Relaxed surfaces of AlZnIr2 (Fm-3m)

Miller indices refer to the conventional cell with roughly a = 6.0 Å. A slab's termination, or an adsorbate's site, needn't be the most stable one. Unless it was free, the lattice is the bulk crystal's, which may come from another functional.

A (110) slab (4 Al, 8 Ir and 4 Zn atoms), relaxed in RPBE:
16
Lattice="4.299 0 0 0 6.0797 0 0 0 20.7685" pbc="T T F"
Zn 0 3.04 6.894
Al 0 0 7.174
Ir 2.149 1.551 7.257
Ir 2.149 4.529 7.257
Zn 2.149 0 9.317
Ir 0 1.535 9.317
Al 2.149 3.04 9.345
Ir 0 4.545 9.317
Al 0 0 11.423
Ir 2.149 1.505 11.451
Zn 0 3.04 11.452
Ir 2.149 4.574 11.451
Ir 0 1.489 13.512
Ir 0 4.591 13.512
Al 2.149 3.04 13.595
Zn 2.149 0 13.874

A (110) slab with CO added as an adsorbate (8 Al, 1 C, 16 Ir, 1 O and 8 Zn atoms), relaxed in RPBE with the first 16 atoms held:
34
Lattice="4.299 6.0797 0 -4.299 6.0797 0 0 0 20.7685" pbc="T T F"
Zn 0 3.04 5.644
Zn 0 9.119 5.644
Al 0 0 5.924
Al 0 6.08 5.924
Ir -2.149 4.529 6.007
Ir 2.149 4.529 6.007
Ir -2.149 7.63 6.007
Ir 2.149 7.63 6.007
Ir 0 1.535 8.067
Al -2.149 3.04 8.095
Al 2.149 3.04 8.095
Ir 0 4.545 8.067
Zn -2.149 6.08 8.067
Zn 2.149 6.08 8.067
Ir 0 7.614 8.067
Ir 0 10.625 8.067
Al 0 6.088 10.147
Zn 0 3.026 10.226
Ir -2.145 4.574 10.196
Ir 2.145 4.574 10.196
Ir -2.187 7.58 10.215
Ir 2.187 7.58 10.215
Zn 0 9.114 10.189
Al 0 12.153 10.192
Ir 0 4.649 12.237
Ir 0 7.555 12.223
Al -2.132 9.138 12.326
Al 2.132 9.138 12.325
Ir 0 10.638 12.26
Ir 0 1.59 12.514
Zn -2.171 6.083 12.58
Zn 2.171 6.083 12.58
C 0 1.616 14.374
O 0 1.643 15.538

A (110) slab with CO added as an adsorbate (8 Al, 1 C, 16 Ir, 1 O and 8 Zn atoms), relaxed in RPBE with the first 16 atoms held:
34
Lattice="4.299 6.0797 0 -4.299 6.0797 0 0 0 20.7685" pbc="T T F"
Zn 0 3.04 5.644
Zn 0 9.119 5.644
Al 0 0 5.924
Al 0 6.08 5.924
Ir -2.149 4.529 6.007
Ir 2.149 4.529 6.007
Ir -2.149 7.63 6.007
Ir 2.149 7.63 6.007
Ir 0 1.535 8.067
Al -2.149 3.04 8.095
Al 2.149 3.04 8.095
Ir 0 4.545 8.067
Zn -2.149 6.08 8.067
Zn 2.149 6.08 8.067
Ir 0 7.614 8.067
Ir 0 10.625 8.067
Zn -0.001 3.018 10.183
Ir -2.155 4.579 10.204
Ir 2.153 4.579 10.204
Al -0.001 6.08 10.189
Al 4.298 6.08 10.193
Ir -2.155 7.581 10.204
Ir 2.153 7.581 10.204
Zn -0.001 9.141 10.183
Ir -0.001 4.488 12.25
Ir -0.001 7.672 12.25
Ir -0.001 1.458 12.361
Al 2.148 3.04 12.38
Al 2.148 9.12 12.38
Ir -0.001 10.701 12.361
Zn -2.029 6.08 12.545
Zn 2.026 6.08 12.548
C -4.296 6.079 13.815
O -4.292 6.08 15.01
